Relaxed point defects in Cd2TiSn2O8 (C2/m)

Each is one defect in a periodic cell, named by the atoms that it adds and removes. Nearby atoms may have rearranged, and its site needn't be the most stable one. Unless it was free, the lattice is the bulk crystal's, which may come from another functional.

Sn in place of one O atom (Cd12O47Sn13Ti6, charge +1, atomic moments summing to 0.7 μB), loosely relaxed in r2SCAN:
78
Lattice="-3.2662 0 9.8658 -10.8189 0 -0.2914 -5.4095 -9.4733 -0.1457" pbc="T T T"
Sn -10.882 -4.67 -0.269
Sn -10.869 -1.637 -0.242
O -12.184 -9.471 -0.059
Sn -5.461 -7.833 -0.097
Sn -5.476 -4.801 -0.12
O -12.184 -3.138 0.057
O -12.147 -6.28 0.239
O -6.777 -6.332 0.205
O -6.739 -3.19 0.384
O -6.684 -9.471 0.466
Cd -13.689 -9.472 1.498
O -15.6 -8.118 1.557
O -10.292 -7.645 1.608
Cd -8.389 -6.248 1.673
O -10.322 -4.915 1.699
O -10.189 -1.352 1.703
Cd -3.362 0 1.658
O -4.912 -4.555 1.846
Cd -2.978 -3.224 1.815
O -4.884 -1.827 1.752
Ti -16.808 -9.471 2.213
Ti -11.627 -6.312 2.222
Ti -6.216 -3.156 2.369
O -12.933 -7.7 2.679
O -13.019 -4.967 2.674
O -7.386 -8.064 2.782
Cd -14.928 -6.302 2.761
O -7.612 -4.503 2.819
O -7.521 -1.767 2.826
Cd -9.519 -3.168 2.908
O -1.976 -1.408 2.926
Sn -10.1 -9.472 3.94
O -16.597 -9.472 4.097
O -11.183 -6.231 4.105
O -5.774 -3.238 4.251
O -11.16 -3.142 4.378
O -5.75 -6.327 4.522
Sn -12.476 -4.665 4.643
Sn -12.504 -7.93 4.715
Sn -12.495 -1.648 4.658
Sn -7.084 -7.822 4.805
Sn -7.067 -4.806 4.787
O -13.812 -3.151 4.943
Sn -7.098 -1.54 4.863
O -13.825 -9.471 4.96
O -8.403 -6.32 5.088
O -13.722 -6.307 5.168
O -8.405 -9.471 5.334
O -8.313 -3.164 5.313
Cd -15.442 -9.472 6.443
O -17.42 -8.113 6.494
Cd -10.011 -6.314 6.606
O -11.968 -4.924 6.631
O -12.012 -1.356 6.638
O -11.968 -7.654 6.726
O -6.561 -4.549 6.776
Cd -4.6 -3.156 6.753
O -6.557 -1.818 6.871
Ti -18.67 -9.472 7.088
Ti -13.289 -6.258 7.132
Ti -7.878 -3.219 7.28
O -14.689 -7.657 7.559
O -14.667 -4.929 7.607
Cd -16.601 -6.306 7.678
O -9.28 -1.813 7.704
Cd -11.176 -9.472 7.813
O -9.259 -8.118 7.783
O -9.257 -4.542 7.754
Cd -11.191 -3.164 7.82
O -3.849 -1.351 7.93
O -18.266 -9.471 8.941
O -12.886 -6.294 9.041
O -7.477 -3.176 9.186
O -12.844 -3.149 9.259
O -7.435 -6.32 9.407
O -7.436 0.001 9.431
Sn -14.205 -7.897 9.527
Sn -8.798 -1.573 9.67

Sn in place of one O atom (Cd12O47Sn13Ti6, charge +5, atomic moments summing to 0.6 μB), loosely relaxed in r2SCAN:
78
Lattice="-3.2662 0 9.8658 -10.8189 0 -0.2914 -5.4095 -9.4733 -0.1457" pbc="T T T"
Sn -10.897 -4.666 -0.251
Sn -11.01 -1.635 -0.292
Sn -5.293 -7.875 -0.048
O -12.257 -3.175 -0.009
O -6.806 -0.098 -0.024
O -6.767 -6.434 0.155
O -12.166 -6.283 0.193
O -6.716 -3.191 0.263
O -6.676 -9.406 0.419
O -15.619 -8.142 1.617
O -10.329 -7.653 1.608
Cd -8.315 -0.054 1.565
O -10.326 -4.953 1.684
O -4.893 -1.84 1.704
O -10.334 -1.39 1.667
Cd -8.377 -6.28 1.802
O -4.954 -4.579 1.807
Cd -2.984 -3.232 1.827
Ti -11.641 -6.329 2.155
Ti -6.239 -3.165 2.215
Cd -3.796 -0.013 2.214
Ti -11.491 -0.035 2.294
O -12.918 -7.746 2.58
Cd -14.928 -6.309 2.736
O -13.031 -5.005 2.667
O -7.562 -1.781 2.709
O -7.521 -8.119 2.79
O -7.617 -4.477 2.766
Cd -9.557 -3.173 2.842
O -2.13 -1.385 2.937
O -11.183 -6.317 4.09
O -5.776 -3.165 4.148
O -11.252 -0.026 4.222
O -11.158 -3.165 4.35
O -5.724 -6.35 4.508
Sn -12.48 -7.935 4.552
Sn -12.444 -4.698 4.608
Sn -12.517 -1.683 4.625
Sn -6.991 -4.791 4.7
Sn -7.126 -1.623 4.668
Sn -7.087 -7.835 4.771
O -8.302 -0.026 4.939
O -8.344 -6.291 5.01
O -13.779 -3.206 4.96
O -13.705 -6.409 5.156
O -8.297 -3.159 5.283
O -3.011 -0.018 5.571
Cd -10.02 -6.206 6.322
O -6.135 -1.53 6.444
Cd -9.891 -0.02 6.437
O -17.329 -8.114 6.471
O -11.576 -7.968 6.453
O -11.992 -5.047 6.617
Cd -4.627 -3.236 6.622
O -11.855 -1.417 6.619
Sn -4.818 -0.036 6.62
O -6.548 -4.474 6.706
Ti -13.523 -6.175 7.057
Ti -8.052 -3.346 7.218
Ti -12.893 -0.064 7.298
O -14.63 -7.704 7.491
Cd -16.656 -6.265 7.599
O -14.732 -4.924 7.586
O -9.084 -1.77 7.584
O -9.207 -8.155 7.738
O -9.327 -4.595 7.699
O -3.728 -1.328 7.804
Cd -11.242 -3.237 7.87
Cd -11.318 -7.936 8.856
O -12.927 -6.352 8.95
O -7.481 -3.231 9.07
O -12.786 -0.045 9.142
O -12.931 -3.124 9.213
O -12.833 -9.384 9.41
O -7.411 -6.313 9.377
Sn -14.324 -7.947 9.522
Sn -8.666 -1.558 9.583
Sn -8.743 -4.828 9.716

Sn in place of one O atom (Cd12O47Sn13Ti6, charge +7, atomic moments summing to 0.9 μB), loosely relaxed in r2SCAN:
78
Lattice="-3.2662 0 9.8658 -10.8189 0 -0.2914 -5.4095 -9.4733 -0.1457" pbc="T T T"
Sn -10.937 -4.663 -0.209
Sn -11.019 -1.639 -0.245
Sn -5.494 -4.838 -0.136
O -6.755 -0.113 -0.082
Sn -5.3 -7.873 -0.019
O -12.269 -3.168 0.076
O -6.773 -6.432 0.225
O -12.165 -6.334 0.207
O -6.697 -3.152 0.25
O -6.658 -9.406 0.476
Cd -8.281 -0.067 1.494
O -10.269 -7.661 1.583
O -15.589 -8.133 1.651
O -10.333 -5.015 1.72
O -4.841 -1.822 1.673
O -10.312 -1.399 1.717
O -4.965 -4.535 1.819
Cd -8.389 -6.292 1.854
Cd -3.006 -3.236 1.88
Ti -11.669 -6.387 2.142
Cd -3.73 -0.016 2.132
Ti -6.264 -3.125 2.178
Ti -11.414 -0.025 2.326
O -12.852 -7.846 2.605
O -13.051 -5.049 2.639
Cd -14.966 -6.273 2.715
O -7.636 -4.458 2.723
O -7.545 -1.742 2.703
O -7.535 -8.161 2.814
Cd -9.567 -3.204 2.82
O -2.125 -1.346 2.949
O -11.248 -6.324 4.096
O -5.818 -3.183 4.123
O -11.183 -3.146 4.3
O -11.241 -0.024 4.262
O -5.752 -6.385 4.473
Sn -12.61 -7.835 4.598
Sn -12.465 -4.669 4.578
Sn -7.002 -4.82 4.662
Sn -12.513 -1.663 4.67
Sn -7.192 -1.696 4.67
Sn -7.103 -7.855 4.83
O -13.796 -3.179 4.918
O -8.367 -6.308 4.963
O -8.223 -0.03 4.951
O -13.806 -6.319 5.147
O -8.355 -3.217 5.258
O -2.999 -0.018 5.622
O -11.467 -8.025 6.282
Cd -10.048 -6.176 6.258
O -5.988 -1.459 6.251
Cd -9.874 -0.025 6.433
O -17.325 -8.118 6.519
O -12.035 -5.045 6.591
Cd -4.648 -3.25 6.564
O -6.574 -4.477 6.668
O -11.816 -1.442 6.661
Sn -4.74 -0.032 6.735
Ti -13.594 -6.087 7.069
Ti -8.104 -3.417 7.206
O -14.59 -7.689 7.435
Ti -12.841 -0.093 7.353
O -8.971 -1.757 7.519
Cd -16.702 -6.242 7.62
O -14.81 -4.873 7.635
O -9.398 -4.622 7.721
O -9.221 -8.124 7.798
Cd -11.293 -3.28 7.925
O -3.688 -1.353 7.854
Cd -11.31 -7.829 8.842
O -12.955 -6.312 8.929
O -7.489 -3.276 9.043
O -12.777 -0.048 9.198
O -12.942 -3.137 9.302
O -12.767 -9.359 9.353
O -7.415 -6.311 9.428
Sn -14.289 -7.957 9.464
Sn -8.593 -1.551 9.525

Sn in place of one Cd atom (Cd11O48Sn13Ti6, charge +2), loosely relaxed in r2SCAN:
78
Lattice="-3.2662 0 9.8658 -10.8189 0 -0.2914 -5.4095 -9.4733 -0.1457" pbc="T T T"
Sn -10.849 -1.644 -0.282
Sn -5.439 -7.829 -0.131
O -12.097 -3.198 0.062
O -6.727 0.001 0.092
O -12.026 -6.353 0.25
O -6.688 -6.273 0.208
O -6.617 -3.118 0.396
O -1.266 0 0.562
O -15.776 -8.086 1.606
Cd -8.363 -6.335 1.598
Cd -8.3 0 1.606
O -10.283 -7.865 1.712
O -10.249 -5.017 1.697
Cd -2.953 -3.138 1.745
O -4.841 -4.458 1.842
O -10.369 -1.39 1.75
O -4.867 -1.609 1.859
Ti -11.709 -6.255 2.155
Ti -11.542 -0.004 2.202
Ti -6.301 -3.224 2.301
O -13.001 -7.677 2.637
O -12.966 -4.937 2.643
O -7.827 -8.186 2.846
Cd -14.928 -6.286 2.756
O -7.557 -4.537 2.792
O -7.592 -1.797 2.781
Cd -9.518 -3.19 2.904
Sn -4.093 0.001 2.885
O -2.411 -1.284 2.992
O -16.682 -9.471 3.958
O -11.185 -6.309 4.078
O -5.777 -3.166 4.225
O -11.211 -3.108 4.271
O -5.607 0 4.259
O -5.8 -6.365 4.415
Sn -12.4 -7.93 4.6
Sn -12.435 -4.676 4.663
Sn -12.542 -1.626 4.677
Sn -6.991 -1.542 4.742
Sn -7.134 -7.843 4.818
Sn -7.026 -4.8 4.814
O -13.784 -3.189 4.972
O -8.377 -6.284 5.122
O -8.247 0 5.058
O -13.694 -6.312 5.151
O -8.361 -9.472 5.347
O -8.283 -3.162 5.297
O -17.332 -8.117 6.48
Cd -9.95 0.001 6.511
O -11.889 -7.698 6.573
Cd -9.979 -6.302 6.616
O -11.904 -4.951 6.634
O -11.919 -1.354 6.627
O -6.481 -1.773 6.718
O -6.491 -4.52 6.782
Cd -4.568 -3.169 6.759
Ti -18.639 -9.468 7.033
Ti -13.265 -6.331 7.084
Ti -7.853 -3.132 7.232
O -14.596 -7.691 7.552
O -14.586 -4.97 7.606
Cd -16.55 -6.324 7.654
O -9.183 -1.779 7.699
O -9.191 -8.103 7.757
O -9.179 -4.501 7.751
Cd -11.14 -3.147 7.798
O -3.783 -1.368 7.9
Cd -5.715 0.001 7.925
O -12.802 -6.351 9.047
O -12.836 0 9.106
O -7.391 -3.121 9.193
O -12.753 -3.135 9.302
O -7.337 0 9.404
Sn -14.073 -7.966 9.538
O -7.344 -6.338 9.45
Sn -14.024 -4.693 9.57
Sn -8.615 -4.778 9.713
Sn -8.664 -1.507 9.687

Cd in place of one Ti atom (Cd27O104Sn26Ti12, charge -2), loosely relaxed in r2SCAN:
169
Lattice="12.452 0 -4.6415 1.6331 -12.631 -4.9329 -2.1433 9.4733 -10.0115" pbc="T T T"
Cd 11.124 -3.156 -17.12
O 9.79 1.778 -16.623
O 9.561 -4.647 -16.465
Cd 7.86 -3.161 -16.533
O 9.562 -1.67 -16.46
O 6.162 -0.006 -15.321
O 6.194 -3.159 -15.115
O 6.205 3.154 -15.096
O 11.605 -6.303 -14.919
O 11.528 -3.155 -14.858
O 11.611 -0.004 -14.928
Sn 4.898 -4.682 -14.805
Sn 4.9 -1.635 -14.792
Sn 4.903 1.623 -14.791
Sn 10.299 4.788 -14.681
Sn 10.355 7.838 -14.729
Sn 10.256 -4.782 -14.578
Sn 10.262 -1.521 -14.577
Sn 10.32 1.529 -14.628
O 3.604 -3.158 -14.481
O 9.007 6.321 -14.379
O 3.642 -0.002 -14.264
O 9.012 -6.355 -14.185
O 9.02 0.053 -14.186
O 9.051 3.163 -14.113
O 8.965 -3.151 -13.968
O 0.235 -4.644 -13.136
Cd 1.937 -3.155 -13.065
O 0.236 -1.666 -13.135
O 0.012 1.788 -12.991
Cd 1.946 3.155 -13.021
Cd 7.389 6.328 -12.876
Cd 7.347 -6.306 -12.796
O 5.439 -4.947 -12.827
O 5.445 -1.36 -12.818
Cd 7.359 -0.002 -12.791
O 5.435 1.37 -12.809
O 5.443 4.956 -12.803
O 5.362 7.702 -12.818
O 10.828 4.54 -12.685
O 10.858 -8.128 -12.633
O 10.856 1.822 -12.638
O 10.763 -4.553 -12.55
O 10.766 -1.753 -12.55
Ti 4.059 -6.287 -12.349
Ti 4.067 -0.019 -12.337
Ti 4.099 6.33 -12.326
Ti 9.504 3.176 -12.172
Ti 9.486 -3.148 -12.132
O 2.721 1.357 -11.862
O 2.729 4.944 -11.855
Cd 0.807 6.317 -11.876
Cd 0.768 -6.289 -11.784
O 2.799 -4.919 -11.843
O 2.801 -1.389 -11.847
Cd 0.775 -0.013 -11.791
O 2.721 7.675 -11.847
O 8.157 -8.111 -11.668
Cd 6.217 -3.155 -11.65
O 8.153 1.811 -11.666
O 8.154 4.529 -11.675
O 8.097 -4.519 -11.608
O 8.102 -1.79 -11.602
Cd 6.22 3.159 -11.642
Cd 11.597 -6.321 -11.455
Cd 11.613 0.019 -11.451
O -0.884 3.155 -10.555
O -0.853 6.265 -10.479
O 4.546 -6.324 -10.41
O 4.548 0.018 -10.404
O 4.523 6.315 -10.4
O 9.925 -9.488 -10.216
O 4.624 -3.155 -10.152
O 4.573 3.167 -10.196
O 9.943 3.17 -10.219
O 9.916 -3.156 -10.137
O 9.97 -6.323 -9.974
O 9.973 0.01 -9.983
Sn 3.278 -7.94 -9.901
Sn 3.308 -4.678 -9.865
Sn 3.302 -1.633 -9.87
Sn 3.273 1.636 -9.889
Sn 3.262 4.69 -9.873
Sn 8.665 -7.851 -9.685
Sn 8.659 -4.791 -9.663
Sn 8.667 -1.52 -9.652
Sn 8.676 1.537 -9.684
Sn 8.676 4.799 -9.686
O 2.007 -3.158 -9.557
O 1.959 3.159 -9.571
O 2.018 -6.302 -9.372
O 7.365 -6.328 -9.35
O 2.018 -0.006 -9.385
O 7.366 0.016 -9.36
O 12.788 -9.482 -9.308
O 2.003 6.32 -9.343
O 7.397 -9.466 -9.176
O 7.422 3.161 -9.158
O 12.818 -6.325 -9.079
O 7.405 -3.155 -9.102
Cd 0.273 -3.162 -8.176
Cd 0.321 3.182 -8.11
O 3.786 -7.678 -7.919
Cd 5.724 -6.323 -7.902
O 3.812 -4.958 -7.885
O 3.815 -1.357 -7.898
Cd 5.72 0.002 -7.921
O 3.792 1.375 -7.914
O 3.794 4.953 -7.893
Cd 11.173 -9.497 -7.8
Cd 11.15 -3.175 -7.845
Cd 11.163 3.163 -7.841
O 9.143 -10.872 -7.743
O 9.224 -8.134 -7.712
O 9.205 -4.536 -7.682
O 9.202 -1.776 -7.667
O 9.205 1.78 -7.694
Ti 2.423 -6.316 -7.434
Ti 2.431 -0.003 -7.442
Ti 7.882 -9.507 -7.236
Ti 7.88 -3.157 -7.209
Ti 7.885 3.157 -7.222
Ti 13.258 -6.332 -7.127
O 1.083 -7.661 -6.955
O 1.103 -4.938 -6.962
O 1.107 -1.382 -6.986
O 1.104 1.377 -6.971
O 1.084 4.974 -6.941
O 6.503 -10.843 -6.759
Cd 4.594 -9.482 -6.789
O 6.514 -8.113 -6.759
O 6.493 -1.803 -6.756
O 6.497 1.799 -6.77
Cd 4.586 3.164 -6.75
O 11.906 -4.978 -6.659
O 6.517 -4.534 -6.739
Cd 4.589 -3.164 -6.736
O 11.996 -1.404 -6.744
O 11.996 1.396 -6.746
Cd 9.987 -6.34 -6.544
Cd 10.035 0.003 -6.478
O 2.888 -6.317 -5.498
O 2.905 -0.002 -5.549
O 2.927 -9.432 -5.404
O 2.943 -3.172 -5.295
O 8.289 -3.154 -5.267
O 2.944 3.168 -5.305
O 8.299 -0.003 -5.099
Sn 1.682 -11.004 -5.01
Sn 1.632 -7.953 -4.969
Sn 1.634 -4.693 -4.973
Sn 1.641 -1.637 -5
Sn 1.649 1.633 -4.99
Sn 7.034 -4.797 -4.764
Sn 7.002 -1.527 -4.782
Sn 7.002 1.52 -4.79
O 0.336 -3.167 -4.671
O 0.339 3.165 -4.68
O 5.734 -6.327 -4.457
O 0.393 -0.001 -4.514
O 5.684 -0.002 -4.501
O 11.231 -0.001 -4.438
O 5.759 -3.179 -4.247
O 2.208 -1.367 -3.051
O 2.157 -4.967 -2.991
Cd 4.092 -0.004 -3.004
O 2.211 1.363 -3.044
Ti 0.825 -0.008 -2.518
O 1.343 -0.004 -0.683
